Relaxed structures from a DFT study of these cases:
- a 2-atom Cu cluster on α-cristobalite SiO2(101) with 4.9 Si-CH3 per nm²
- a single Cu adatom on α-cristobalite SiO2(101) with 4.9 Si-CH3 per nm²
- a 3-atom Cu cluster on α-cristobalite SiO2(101) with 4.9 Si-CH3 per nm²
- a 4-atom Cu cluster on α-cristobalite SiO2(101) with 4.9 Si-CH3 per nm²
- a 5-atom Cu cluster on α-cristobalite SiO2(101) with 4.9 Si-CH3 per nm²
- a 6-atom Cu cluster on α-cristobalite SiO2(101) with 4.9 Si-CH3 per nm²

They can include metastable forms and reference structures, such as a clean host or a free molecule. Learned potentials proposed many of the starting structures, and made any amorphous part.

A slab (C8Cu2H32O56Si32), relaxed in r2SCAN+rVV10 with the first 40 atoms held:
130
Lattice="12.8567 0 0 -2.0524 12.6918 0 0 0 27.8" pbc="T T F"
H 7.08 2.814 2
H 3.353 5.987 2
H -0.375 9.16 2
H 8.755 12.333 2
H 1.73 0.184 2.474
H 10.859 3.357 2.474
H 7.132 6.53 2.474
H 3.405 9.703 2.474
O 5.86 1.102 3.332
O 2.133 4.275 3.332
O 11.262 7.448 3.332
O 7.535 10.621 3.332
Si 6.589 2.542 3.355
Si 2.862 5.715 3.355
Si -0.866 8.888 3.355
Si 8.264 12.061 3.355
Si 2.254 0.294 3.843
O 9.266 0.518 3.774
Si 11.383 3.467 3.843
O 5.539 3.691 3.774
Si 7.656 6.64 3.843
O 1.812 6.864 3.774
Si 3.929 9.813 3.843
O 10.942 10.037 3.774
O 0 2.816 3.898
O 9.129 5.989 3.898
O 5.402 9.162 3.898
O 1.675 12.335 3.898
Si 5.232 0.017 4.345
O 2.383 1.84 4.29
Si 1.505 3.19 4.345
O 11.512 5.013 4.29
Si 10.634 6.363 4.345
O 7.785 8.186 4.29
Si 6.907 9.536 4.345
O 4.058 11.359 4.29
O 7.806 2.577 4.414
O 4.078 5.75 4.414
O 0.351 8.923 4.414
O 9.48 12.096 4.414
Si 9.103 1.72 4.842
Si 5.376 4.893 4.843
Si 1.648 8.065 4.839
Si 10.778 11.24 4.841
O 10.409 2.672 4.865
O 6.68 5.846 4.865
O 2.952 9.02 4.866
O -0.773 12.191 4.865
O 5.279 0.635 5.84
O 1.543 3.804 5.842
O 10.675 6.979 5.841
O 6.946 10.155 5.84
O 8.895 1.12 6.323
O 5.167 4.294 6.324
O 1.434 7.46 6.316
O 10.57 10.647 6.325
Si 4.745 0.374 7.337
Si 1.012 3.542 7.344
Si 10.147 6.712 7.343
Si 6.415 9.883 7.339
O 0.265 2.111 7.377
O 9.393 5.285 7.37
O 5.662 8.456 7.362
O 1.932 11.639 7.362
O 11.009 0.591 7.828
Si 9.545 1.273 7.793
O 3.711 1.535 7.76
O 7.282 3.764 7.826
Si 5.819 4.447 7.793
O -0.018 4.707 7.77
O 3.555 6.932 7.812
Si 2.09 7.605 7.782
O 9.114 7.879 7.765
O -0.181 10.116 7.837
Si -1.65 10.797 7.799
O 5.378 11.046 7.766
O 9.698 2.825 8.225
O 5.972 5.998 8.225
O 2.246 9.167 8.196
O -1.482 12.346 8.24
Si 5.041 7.326 8.345
Si 1.32 10.489 8.314
O 5.951 0.395 8.415
Si 12.494 0.985 8.361
O 2.232 3.578 8.41
Si 8.771 4.156 8.353
O 11.362 6.748 8.411
O 7.628 9.918 8.409
O 8.571 0.523 8.839
O 4.848 3.698 8.843
O 1.123 6.871 8.839
O 10.238 10.048 8.844
Si 3.546 2.731 8.851
Si -0.181 5.902 8.865
Si 8.942 9.068 8.86
Si 5.221 12.243 8.854
C 12.409 1.551 10.114
C 8.692 4.723 10.107
C 4.949 7.898 10.095
C 1.293 11.025 10.103
H 11.588 2.262 10.231
H 7.836 5.387 10.239
H 4.143 8.626 10.202
H 1.943 11.869 10.341
H 0.467 2.043 10.445
H 9.585 5.269 10.414
H 5.871 8.37 10.434
H 0.271 11.361 10.396
H 2.59 1.31 10.63
C 3.365 2.075 10.563
C -0.349 5.273 10.583
C 8.756 8.429 10.572
C 5.033 11.613 10.573
H 11.686 4.568 10.699
H 7.988 7.661 10.655
H 4.197 10.919 10.671
H 12.216 0.704 10.777
H 8.562 3.872 10.778
H 4.729 7.059 10.759
H 1.673 10.194 10.751
H 4.309 1.635 10.891
H 0.574 4.775 10.889
H 9.714 8.003 10.897
H 5.94 11.089 10.88
H 3.112 2.875 11.262
H -0.512 6.12 11.261
H 8.517 9.24 11.264
Cu 0.004 9.714 11.319
H 4.874 12.439 11.269
Cu -1.23 8.322 12.486

A slab (C8Cu2H32O56Si32), relaxed in r2SCAN+rVV10 with the first 40 atoms held:
130
Lattice="12.8567 0 0 -2.0524 12.6918 0 0 0 27.8" pbc="T T F"
H 7.08 2.814 2
H 3.353 5.987 2
H -0.375 9.16 2
H 8.755 12.333 2
H 1.73 0.184 2.474
H 10.859 3.357 2.474
H 7.132 6.53 2.474
H 3.405 9.703 2.474
O 5.86 1.102 3.332
O 2.133 4.275 3.332
O 11.262 7.448 3.332
O 7.535 10.621 3.332
Si 6.589 2.542 3.355
Si 2.862 5.715 3.355
Si -0.866 8.888 3.355
Si 8.264 12.061 3.355
Si 2.254 0.294 3.843
O 9.266 0.518 3.774
Si 11.383 3.467 3.843
O 5.539 3.691 3.774
Si 7.656 6.64 3.843
O 1.812 6.864 3.774
Si 3.929 9.813 3.843
O 10.942 10.037 3.774
O 0 2.816 3.898
O 9.129 5.989 3.898
O 5.402 9.162 3.898
O 1.675 12.335 3.898
Si 5.232 0.017 4.345
O 2.383 1.84 4.29
Si 1.505 3.19 4.345
O 11.512 5.013 4.29
Si 10.634 6.363 4.345
O 7.785 8.186 4.29
Si 6.907 9.536 4.345
O 4.058 11.359 4.29
O 7.806 2.577 4.414
O 4.078 5.75 4.414
O 0.351 8.923 4.414
O 9.48 12.096 4.414
Si 9.103 1.72 4.843
Si 5.376 4.892 4.841
Si 1.648 8.066 4.842
Si 10.777 11.239 4.841
O 10.408 2.673 4.865
O 6.681 5.845 4.865
O 2.954 9.016 4.867
O -0.775 12.193 4.864
O 5.275 0.649 5.835
O 1.563 3.798 5.841
O 10.672 6.985 5.838
O 6.953 10.155 5.84
O 8.892 1.13 6.326
O 5.159 4.295 6.32
O 1.44 7.472 6.335
O 10.569 10.636 6.319
Si 4.736 0.388 7.334
Si 1.031 3.564 7.343
Si 10.141 6.74 7.341
Si 6.413 9.899 7.339
O 1.915 11.66 7.34
O 0.23 2.17 7.415
O 9.404 5.308 7.4
O 5.65 8.477 7.362
O 0.037 4.786 7.71
O 11 0.607 7.832
Si 9.536 1.287 7.798
O 3.712 1.56 7.765
O 7.284 3.781 7.806
Si 5.82 4.459 7.783
Si 2.112 7.67 7.785
O 9.119 7.911 7.763
O -0.182 10.128 7.837
Si -1.642 10.816 7.787
O 5.386 11.073 7.75
O 3.552 6.964 7.862
O 9.696 2.841 8.227
O 5.977 6.015 8.196
O 2.241 9.218 8.212
O -1.478 12.377 8.182
O 5.946 0.407 8.408
Si 12.486 0.997 8.363
O 2.237 3.601 8.42
Si 8.764 4.167 8.36
O 11.373 6.794 8.397
Si 5.061 7.346 8.364
O 7.619 9.928 8.419
Si 1.304 10.55 8.352
O 8.559 0.545 8.845
O 4.855 3.721 8.843
Si -0.198 5.917 8.839
O 10.234 10.092 8.842
Si 3.555 2.75 8.862
O 1.119 6.931 8.881
Si 8.948 9.102 8.861
Si 5.212 12.255 8.853
C 12.412 1.493 10.138
C 8.653 4.717 10.117
C 5.036 7.899 10.117
C 1.242 11.146 10.09
H 7.823 5.418 10.227
H 0.382 11.808 10.216
H 11.559 2.154 10.305
H 4.206 8.59 10.291
H 5.959 8.402 10.409
H 2.137 11.701 10.374
H 0.453 2.016 10.471
H 11.679 4.436 10.512
C -0.398 5.2 10.518
H 9.557 5.215 10.468
C 3.383 2.125 10.583
C 8.809 8.456 10.577
C 5.034 11.604 10.564
H 2.58 1.396 10.689
Cu 1.544 7.536 10.737
H 8.04 7.69 10.679
H 4.221 10.883 10.657
H 12.278 0.611 10.767
H 8.457 3.864 10.77
H 0.532 4.728 10.845
H 4.879 7.051 10.788
H 1.134 10.305 10.784
H 4.313 1.645 10.896
H 9.764 8.019 10.878
H 5.958 11.108 10.868
H 3.189 2.954 11.269
H -0.659 5.958 11.261
H 8.581 9.264 11.276
H 4.847 12.419 11.267
Cu 1.974 8.16 12.792

A slab (C8Cu2H32O56Si32), relaxed in r2SCAN+rVV10 with the first 40 atoms held:
130
Lattice="12.8567 0 0 -2.0524 12.6918 0 0 0 27.8" pbc="T T F"
H 7.08 2.814 2
H 3.353 5.987 2
H -0.375 9.16 2
H 8.755 12.333 2
H 1.73 0.184 2.474
H 10.859 3.357 2.474
H 7.132 6.53 2.474
H 3.405 9.703 2.474
O 5.86 1.102 3.332
O 2.133 4.275 3.332
O 11.262 7.448 3.332
O 7.535 10.621 3.332
Si 6.589 2.542 3.355
Si 2.862 5.715 3.355
Si -0.866 8.888 3.355
Si 8.264 12.061 3.355
Si 2.254 0.294 3.843
O 9.266 0.518 3.774
Si 11.383 3.467 3.843
O 5.539 3.691 3.774
Si 7.656 6.64 3.843
O 1.812 6.864 3.774
Si 3.929 9.813 3.843
O 10.942 10.037 3.774
O 0 2.816 3.898
O 9.129 5.989 3.898
O 5.402 9.162 3.898
O 1.675 12.335 3.898
Si 5.232 0.017 4.345
O 2.383 1.84 4.29
Si 1.505 3.19 4.345
O 11.512 5.013 4.29
Si 10.634 6.363 4.345
O 7.785 8.186 4.29
Si 6.907 9.536 4.345
O 4.058 11.359 4.29
O 7.806 2.577 4.414
O 4.078 5.75 4.414
O 0.351 8.923 4.414
O 9.48 12.096 4.414
Si 9.102 1.72 4.843
Si 5.375 4.893 4.842
Si 1.648 8.066 4.843
Si 10.778 11.238 4.841
O 10.409 2.669 4.869
O 6.68 5.846 4.865
O 2.954 9.02 4.865
O -0.773 12.191 4.866
O 5.27 0.639 5.839
O 1.552 3.811 5.84
O 10.677 6.997 5.835
O 6.967 10.143 5.841
O 8.895 1.127 6.337
O 5.167 4.289 6.319
O 1.436 7.475 6.326
O 10.56 10.64 6.32
Si 4.743 0.398 7.344
Si 1.012 3.554 7.339
O 9.372 5.315 7.339
Si 10.139 6.735 7.334
Si 6.436 9.916 7.345
O 0.251 2.13 7.36
O 5.631 8.523 7.422
O 1.957 11.657 7.412
O 5.447 11.143 7.708
Si 9.569 1.326 7.786
O 3.721 1.57 7.763
O 7.275 3.781 7.835
Si 5.815 4.472 7.786
O -0.018 4.726 7.752
O 3.548 6.952 7.827
Si 2.084 7.632 7.797
O 9.114 7.906 7.766
O -0.165 10.128 7.797
Si -1.631 10.804 7.781
O 11.009 0.619 7.86
O 9.699 2.874 8.212
O 5.982 6.035 8.175
O 2.246 9.186 8.226
O -1.475 12.36 8.195
O 5.979 0.459 8.396
Si 12.518 1 8.362
O 2.218 3.585 8.421
Si 8.76 4.205 8.351
O 11.351 6.756 8.408
Si 5.033 7.343 8.362
O 7.645 9.952 8.42
Si 1.311 10.51 8.362
O 4.832 3.754 8.844
O 1.109 6.889 8.845
O 10.265 10.064 8.844
Si 5.209 12.27 8.84
O 8.578 0.591 8.887
Si 3.549 2.76 8.862
Si -0.189 5.91 8.854
Si 8.961 9.097 8.864
C 12.497 1.554 10.115
C 8.692 4.804 10.088
C 4.955 7.827 10.14
C 1.189 11.048 10.121
H 7.852 5.492 10.199
H 0.386 11.78 10.226
H 11.687 2.268 10.284
H 4.112 8.5 10.309
H 0.575 2.033 10.409
H 9.6 5.329 10.386
H 5.859 8.33 10.483
H 4.23 10.769 10.49
H 2.106 11.503 10.497
C 5 11.543 10.514
C 3.411 2.112 10.578
C -0.367 5.264 10.567
C 8.788 8.477 10.586
Cu 9.008 1.208 10.746
H 2.652 1.337 10.678
H 11.678 4.543 10.665
H 7.98 7.755 10.696
H 12.316 0.711 10.786
H 8.548 3.967 10.78
H 4.801 6.941 10.76
H 0.947 10.195 10.759
H 4.37 1.688 10.882
H 0.558 4.771 10.873
H 9.715 7.991 10.897
H 5.931 11.081 10.851
H 3.17 2.917 11.277
H -0.554 6.082 11.266
H 8.602 9.309 11.269
H 4.716 12.293 11.257
Cu 9.434 1.861 12.795

A slab (C8Cu2H32O56Si32), relaxed in PBEsol with the first 40 atoms held:
130
Lattice="12.8567 0 0 -2.0524 12.6918 0 0 0 27.8" pbc="T T F"
H 7.08 2.814 2
H 3.353 5.987 2
H -0.375 9.16 2
H 8.755 12.333 2
H 1.73 0.184 2.474
H 10.859 3.357 2.474
H 7.132 6.53 2.474
H 3.405 9.703 2.474
O 5.86 1.102 3.332
O 2.133 4.275 3.332
O 11.262 7.448 3.332
O 7.535 10.621 3.332
Si 6.589 2.542 3.355
Si 2.862 5.715 3.355
Si -0.866 8.888 3.355
Si 8.264 12.061 3.355
Si 2.254 0.294 3.843
O 9.266 0.518 3.774
Si 11.383 3.467 3.843
O 5.539 3.691 3.774
Si 7.656 6.64 3.843
O 1.812 6.864 3.774
Si 3.929 9.813 3.843
O 10.942 10.037 3.774
O 0 2.816 3.898
O 9.129 5.989 3.898
O 5.402 9.162 3.898
O 1.675 12.335 3.898
Si 5.232 0.017 4.345
O 2.383 1.84 4.29
Si 1.505 3.19 4.345
O 11.512 5.013 4.29
Si 10.634 6.363 4.345
O 7.785 8.186 4.29
Si 6.907 9.536 4.345
O 4.058 11.359 4.29
O 7.806 2.577 4.414
O 4.078 5.75 4.414
O 0.351 8.923 4.414
O 9.48 12.096 4.414
Si 9.106 1.719 4.854
O 10.414 2.674 4.882
Si 5.378 4.892 4.852
O 6.686 5.848 4.882
Si 1.655 8.067 4.853
O 2.961 9.024 4.881
Si 10.781 11.239 4.854
O -0.768 12.194 4.882
O 5.259 0.623 5.857
O 1.54 3.8 5.854
O 10.673 6.962 5.861
O 6.95 10.137 5.858
O 8.889 1.123 6.344
O 5.156 4.29 6.337
O 1.472 7.473 6.346
O 10.568 10.645 6.344
Si 4.732 0.363 7.37
O 0.257 2.079 7.378
Si 1.006 3.513 7.358
O 9.338 5.262 7.366
Si 10.109 6.684 7.355
O 5.638 8.453 7.401
Si 6.41 9.877 7.363
O 1.924 11.624 7.415
Si 9.538 1.269 7.823
O 3.698 1.533 7.804
Si 5.804 4.431 7.816
O -0.056 4.666 7.787
Si 2.084 7.629 7.841
O 9.083 7.863 7.779
Si -1.643 10.786 7.826
O 5.377 11.052 7.78
O 10.999 0.571 7.86
O 7.258 3.719 7.861
O 3.546 6.931 7.939
O -0.18 10.091 7.869
O 5.991 5.989 8.247
O 9.703 2.823 8.271
O 2.248 9.175 8.299
O -1.485 12.333 8.292
O 5.953 0.407 8.444
Si 12.487 0.974 8.397
O 2.204 3.568 8.45
Si 8.745 4.14 8.387
Si 5.058 7.314 8.405
Si 1.302 10.504 8.421
O 11.296 6.692 8.471
O 7.612 9.904 8.46
O 1.057 6.878 8.841
O 8.57 0.523 8.886
Si 3.53 2.726 8.909
O 4.827 3.71 8.881
Si -0.211 5.87 8.868
Si 8.939 9.051 8.89
O 10.238 10.029 8.874
Si 5.213 12.238 8.889
C 12.404 1.565 10.144
C 8.673 4.719 10.14
H 11.655 2.368 10.227
C 5.13 7.861 10.188
C 1.217 11.065 10.177
H 7.843 5.432 10.26
H 0.396 11.788 10.298
H 5.949 8.57 10.398
H 0.512 1.953 10.504
H 9.599 5.222 10.456
H 4.182 8.387 10.479
H 2.148 11.551 10.508
C 3.36 2.134 10.645
C -0.32 5.249 10.621
C 8.788 8.421 10.618
C 5.031 11.592 10.608
H 7.992 7.673 10.732
H 4.219 10.856 10.692
H 12.094 0.742 10.807
H 2.558 1.392 10.769
H 8.489 3.868 10.814
H 0.536 4.541 10.818
H 5.333 6.966 10.845
H 1.023 10.206 10.838
H 11.628 4.67 10.857
H 9.739 7.954 10.919
H 5.969 11.109 10.924
H 4.304 1.674 10.975
H 3.153 2.996 11.302
H -0.308 6.112 11.34
H 8.588 9.251 11.314
H 4.825 12.416 11.309
Cu 3.565 6.86 11.415
Cu 1.6 5.879 11.588

A slab (C8Cu2H32O56Si32), relaxed in rev-vdW-DF2 with the first 40 atoms held:
130
Lattice="12.8567 0 0 -2.0524 12.6918 0 0 0 27.8" pbc="T T F"
H 7.08 2.814 2
H 3.353 5.987 2
H -0.375 9.16 2
H 8.755 12.333 2
H 1.73 0.184 2.474
H 10.859 3.357 2.474
H 7.132 6.53 2.474
H 3.405 9.703 2.474
O 5.86 1.102 3.332
O 2.133 4.275 3.332
O 11.262 7.448 3.332
O 7.535 10.621 3.332
Si 6.589 2.542 3.355
Si 2.862 5.715 3.355
Si -0.866 8.888 3.355
Si 8.264 12.061 3.355
Si 2.254 0.294 3.843
O 9.266 0.518 3.774
Si 11.383 3.467 3.843
O 5.539 3.691 3.774
Si 7.656 6.64 3.843
O 1.812 6.864 3.774
Si 3.929 9.813 3.843
O 10.942 10.037 3.774
O 0 2.816 3.898
O 9.129 5.989 3.898
O 5.402 9.162 3.898
O 1.675 12.335 3.898
Si 5.232 0.017 4.345
O 2.383 1.84 4.29
Si 1.505 3.19 4.345
O 11.512 5.013 4.29
Si 10.634 6.363 4.345
O 7.785 8.186 4.29
Si 6.907 9.536 4.345
O 4.058 11.359 4.29
O 7.806 2.577 4.414
O 4.078 5.75 4.414
O 0.351 8.923 4.414
O 9.48 12.096 4.414
Si 9.104 1.716 4.861
O 10.416 2.673 4.892
Si 5.376 4.888 4.858
O 6.686 5.848 4.892
Si 1.65 8.063 4.86
O 2.963 9.018 4.891
Si 10.779 11.235 4.861
O -0.766 12.193 4.891
O 5.268 0.633 5.857
O 1.547 3.811 5.854
O 10.675 6.985 5.853
O 6.958 10.16 5.853
O 8.882 1.106 6.347
O 5.15 4.27 6.339
O 1.429 7.457 6.348
O 10.561 10.624 6.346
Si 4.734 0.371 7.369
O 0.269 2.098 7.395
Si 1.012 3.541 7.365
O 9.387 5.269 7.385
Si 10.135 6.709 7.36
O 5.644 8.457 7.369
Si 6.409 9.893 7.355
O 1.935 11.621 7.409
O 11.019 0.547 7.837
Si 9.557 1.252 7.82
O 3.69 1.539 7.798
O 7.289 3.713 7.83
Si 5.826 4.417 7.808
O -0.043 4.704 7.786
Si 2.084 7.602 7.827
O 9.079 7.871 7.783
Si -1.63 10.77 7.822
O 5.358 11.055 7.777
O 3.55 6.89 7.857
O -0.167 10.061 7.851
O 6.013 5.986 8.221
O 9.735 2.811 8.26
Si 5.051 7.299 8.341
O 2.281 9.157 8.275
O -1.448 12.326 8.262
Si 12.507 0.96 8.388
Si 8.775 4.131 8.382
Si 1.319 10.481 8.402
O 5.951 0.422 8.455
O 2.223 3.598 8.455
O 11.342 6.761 8.453
O 7.605 9.919 8.463
O 8.586 0.513 8.893
Si 3.538 2.734 8.91
O 4.854 3.706 8.892
Si -0.199 5.891 8.904
O 1.113 6.867 8.893
Si 8.935 9.061 8.897
O 10.244 10.036 8.887
Si 5.213 12.245 8.894
C 8.66 4.684 10.147
C 5.009 7.826 10.138
C 12.397 1.51 10.154
C 1.214 11.026 10.171
H 11.598 2.257 10.261
H 7.823 5.387 10.264
H 0.383 11.736 10.292
H 4.009 8.269 10.371
H 5.755 8.584 10.415
H 0.473 1.956 10.522
H 9.572 5.183 10.499
H 2.132 11.517 10.521
C 3.375 2.11 10.643
C -0.39 5.254 10.627
C 8.761 8.423 10.625
C 5.036 11.584 10.614
H 11.674 4.498 10.709
H 7.957 7.682 10.721
H 4.244 10.826 10.691
H 12.147 0.652 10.797
H 2.576 1.366 10.751
H 8.467 3.818 10.799
H 5.251 6.918 10.758
H 1.018 10.158 10.819
H 9.701 7.946 10.938
H 5.984 11.126 10.934
H 4.321 1.643 10.955
H 0.558 4.808 10.966
H 3.17 2.949 11.327
H -0.621 6.082 11.314
H 8.555 9.25 11.321
H 4.803 12.396 11.319
Cu 3.633 6.836 11.659
Cu 2.382 5.776 13.162

A slab (C8Cu2H32O56Si32), relaxed in PBEsol with the first 40 atoms held:
130
Lattice="12.8567 0 0 -2.0524 12.6918 0 0 0 27.8" pbc="T T F"
H 7.08 2.814 2
H 3.353 5.987 2
H -0.375 9.16 2
H 8.755 12.333 2
H 1.73 0.184 2.474
H 10.859 3.357 2.474
H 7.132 6.53 2.474
H 3.405 9.703 2.474
O 5.86 1.102 3.332
O 2.133 4.275 3.332
O 11.262 7.448 3.332
O 7.535 10.621 3.332
Si 6.589 2.542 3.355
Si 2.862 5.715 3.355
Si -0.866 8.888 3.355
Si 8.264 12.061 3.355
Si 2.254 0.294 3.843
O 9.266 0.518 3.774
Si 11.383 3.467 3.843
O 5.539 3.691 3.774
Si 7.656 6.64 3.843
O 1.812 6.864 3.774
Si 3.929 9.813 3.843
O 10.942 10.037 3.774
O 0 2.816 3.898
O 9.129 5.989 3.898
O 5.402 9.162 3.898
O 1.675 12.335 3.898
Si 5.232 0.017 4.345
O 2.383 1.84 4.29
Si 1.505 3.19 4.345
O 11.512 5.013 4.29
Si 10.634 6.363 4.345
O 7.785 8.186 4.29
Si 6.907 9.536 4.345
O 4.058 11.359 4.29
O 7.806 2.577 4.414
O 4.078 5.75 4.414
O 0.351 8.923 4.414
O 9.48 12.096 4.414
Si 9.106 1.719 4.855
O 10.415 2.675 4.881
Si 5.379 4.892 4.854
O 6.687 5.847 4.882
Si 1.65 8.065 4.854
O 2.96 9.017 4.884
Si 10.781 11.239 4.854
O -0.768 12.195 4.881
O 5.277 0.641 5.848
O 1.562 3.791 5.854
O 10.671 6.976 5.852
O 6.95 10.146 5.853
O 8.893 1.136 6.349
O 5.16 4.301 6.344
O 10.57 10.645 6.343
O 1.439 7.475 6.357
Si 4.74 0.387 7.356
Si 1.036 3.564 7.368
O 9.404 5.304 7.443
Si 10.145 6.738 7.365
O 5.647 8.472 7.407
Si 6.414 9.897 7.364
O 1.91 11.66 7.377
O 0.227 2.17 7.455
O 0.042 4.796 7.733
Si 9.539 1.29 7.83
O 3.712 1.567 7.779
O 7.287 3.77 7.841
Si 5.822 4.462 7.816
Si 2.116 7.675 7.814
O 9.117 7.915 7.785
Si -1.639 10.821 7.821
O 5.381 11.076 7.771
O 11.003 0.596 7.867
O 3.553 6.948 7.891
O -0.18 10.117 7.873
O -1.464 12.381 8.238
O 9.71 2.842 8.281
O 5.99 6.016 8.253
O 2.26 9.223 8.251
O 5.947 0.418 8.444
Si 12.485 0.999 8.418
Si 8.763 4.167 8.416
O 11.377 6.805 8.431
Si 5.056 7.344 8.42
Si 1.304 10.551 8.403
O 2.242 3.611 8.454
O 7.621 9.941 8.453
O 8.565 0.547 8.888
Si 3.559 2.745 8.897
O 4.862 3.722 8.889
Si -0.196 5.917 8.88
O 1.123 6.942 8.929
Si 8.949 9.101 8.898
O 10.238 10.097 8.887
Si 5.214 12.253 8.89
C 12.404 1.492 10.195
C 8.648 4.705 10.178
C 5.011 7.88 10.182
C 1.247 11.118 10.153
H 11.588 2.217 10.346
H 7.841 5.448 10.284
H 4.207 8.618 10.344
H 0.397 11.804 10.293
H 9.578 5.16 10.548
H 5.962 8.331 10.504
H 2.167 11.642 10.454
H 0.482 1.951 10.55
C 3.38 2.116 10.62
H 11.652 4.465 10.582
C -0.393 5.21 10.568
C 8.798 8.462 10.62
C 5.039 11.61 10.609
H 2.563 1.388 10.722
H 8.013 7.699 10.722
H 4.206 10.9 10.715
H 12.193 0.609 10.818
H 8.403 3.845 10.82
H 4.789 7.023 10.837
Cu 1.5 7.579 10.763
H 1.116 10.249 10.829
H 4.314 1.622 10.932
H 0.536 4.707 10.881
H 9.755 8.012 10.927
H 5.965 11.094 10.906
H 3.193 2.953 11.312
H -0.612 5.993 11.313
H 8.576 9.284 11.318
H 4.876 12.441 11.313
Cu 1.868 8.25 12.821

A slab (C8Cu2H32O56Si32), relaxed in rev-vdW-DF2 with the first 40 atoms held:
130
Lattice="12.8567 0 0 -2.0524 12.6918 0 0 0 27.8" pbc="T T F"
H 7.08 2.814 2
H 3.353 5.987 2
H -0.375 9.16 2
H 8.755 12.333 2
H 1.73 0.184 2.474
H 10.859 3.357 2.474
H 7.132 6.53 2.474
H 3.405 9.703 2.474
O 5.86 1.102 3.332
O 2.133 4.275 3.332
O 11.262 7.448 3.332
O 7.535 10.621 3.332
Si 6.589 2.542 3.355
Si 2.862 5.715 3.355
Si -0.866 8.888 3.355
Si 8.264 12.061 3.355
Si 2.254 0.294 3.843
O 9.266 0.518 3.774
Si 11.383 3.467 3.843
O 5.539 3.691 3.774
Si 7.656 6.64 3.843
O 1.812 6.864 3.774
Si 3.929 9.813 3.843
O 10.942 10.037 3.774
O 0 2.816 3.898
O 9.129 5.989 3.898
O 5.402 9.162 3.898
O 1.675 12.335 3.898
Si 5.232 0.017 4.345
O 2.383 1.84 4.29
Si 1.505 3.19 4.345
O 11.512 5.013 4.29
Si 10.634 6.363 4.345
O 7.785 8.186 4.29
Si 6.907 9.536 4.345
O 4.058 11.359 4.29
O 7.806 2.577 4.414
O 4.078 5.75 4.414
O 0.351 8.923 4.414
O 9.48 12.096 4.414
Si 9.104 1.716 4.861
O 10.416 2.674 4.891
Si 5.377 4.889 4.859
O 6.689 5.846 4.891
Si 1.649 8.062 4.862
O 2.962 9.016 4.894
Si 10.778 11.236 4.859
O -0.767 12.193 4.891
O 5.277 0.654 5.847
O 1.57 3.801 5.853
O 10.673 6.989 5.851
O 6.956 10.16 5.852
O 8.88 1.115 6.349
O 5.146 4.279 6.343
O 10.557 10.621 6.342
O 1.43 7.46 6.364
Si 4.731 0.393 7.355
O 0.227 2.164 7.443
Si 1.027 3.57 7.363
O 9.402 5.3 7.43
Si 10.133 6.744 7.362
O 5.646 8.468 7.383
Si 6.407 9.903 7.36
O 1.915 11.651 7.362
O 0.016 4.797 7.714
O 11.009 0.564 7.843
Si 9.546 1.269 7.825
O 3.688 1.565 7.783
O 7.293 3.736 7.818
Si 5.829 4.44 7.809
Si 2.117 7.651 7.822
O 9.094 7.915 7.781
Si -1.633 10.798 7.814
O 5.36 11.075 7.769
O 3.559 6.921 7.887
O -0.173 10.084 7.853
O 6.015 6.003 8.224
O -1.441 12.366 8.211
O 9.733 2.829 8.26
O 2.274 9.206 8.253
Si 12.495 0.977 8.397
Si 8.769 4.146 8.397
O 11.364 6.816 8.438
Si 5.071 7.328 8.399
Si 1.31 10.534 8.387
O 5.936 0.428 8.451
O 2.227 3.624 8.463
O 7.607 9.946 8.464
O 8.568 0.539 8.895
Si 3.546 2.75 8.905
O 4.862 3.718 8.894
Si -0.212 5.91 8.877
O 1.123 6.923 8.944
Si 8.939 9.1 8.904
O 10.239 10.09 8.892
Si 5.203 12.254 8.895
C 1.225 11.122 10.137
C 12.393 1.446 10.187
C 8.629 4.673 10.169
C 5.037 7.865 10.166
H 7.804 5.392 10.279
H 4.227 8.589 10.339
H 0.367 11.8 10.257
H 11.557 2.141 10.35
H 2.131 11.661 10.446
H 11.638 4.391 10.522
C -0.43 5.156 10.549
H 5.981 8.328 10.484
H 0.453 1.923 10.559
C 3.375 2.122 10.635
H 9.543 5.144 10.554
C 8.806 8.447 10.629
C 5.027 11.6 10.616
H 2.575 1.378 10.739
H 8.044 7.664 10.731
H 4.209 10.874 10.713
H 12.205 0.545 10.79
H 8.401 3.799 10.798
H 4.839 7.001 10.82
Cu 1.54 7.522 10.837
H 1.09 10.267 10.821
H 0.502 4.67 10.873
H 9.775 8.022 10.93
H 5.961 11.102 10.918
H 4.318 1.652 10.951
H 3.167 2.956 11.322
H -0.697 5.906 11.307
H 8.565 9.258 11.331
H 4.842 12.423 11.322
Cu 1.923 8.128 12.943
